Relaxed structures from a DFT study of the gas-phase reaction Mo(CO)5 + SiH3OH → MoH(OSiH3)(CO)5; second reactant: a molecular model of a lone silanol, in its smallest model, surface modeled: silica

They can include metastable forms and fragments. Learned potentials proposed many of the starting structures.

A free molecule (5 C, 4 H, 1 Mo, 6 O and 1 Si atoms, singlet), relaxed in ωB97X-D3(BJ):
17
pbc="F F F"
Mo -0.163 0.704 0.109
C 1.408 0.233 -1.17
O 2.256 0.028 -1.897
C 0.989 0.751 1.878
O 1.589 0.72 2.837
C -1.356 0.244 -1.55
O -2.009 -0.003 -2.442
C -1.785 0.982 1.421
O -2.657 1.126 2.129
C 0.547 2.524 -0.149
O 0.987 3.581 -0.297
H -0.962 2.122 -0.432
O -0.321 -1.286 0.68
Si 0.225 -2.601 -0.077
H -0.348 -3.845 0.506
H -0.117 -2.577 -1.538
H 1.717 -2.703 -0.007

The reactants' complex (5 C, 4 H, 1 Mo, 6 O and 1 Si atoms, singlet), relaxed in ωB97X-D3(BJ):
17
pbc="F F F"
Mo -0.532 -0.586 -0.084
C -2.283 -1.277 -0.634
O -3.312 -1.686 -0.955
C -0.255 -2.356 0.927
O -0.174 -3.363 1.463
C -1.005 1.091 -1.152
O -1.364 1.984 -1.771
C 0.314 -1.405 -1.776
O 0.739 -1.867 -2.729
C -1.406 0.248 1.57
O -1.94 0.705 2.473
O 1.58 0.179 0.572
H 1.895 -0.172 1.41
Si 1.868 1.799 0.242
H 3.193 2.145 0.816
H 1.868 1.921 -1.229
H 0.815 2.641 0.855
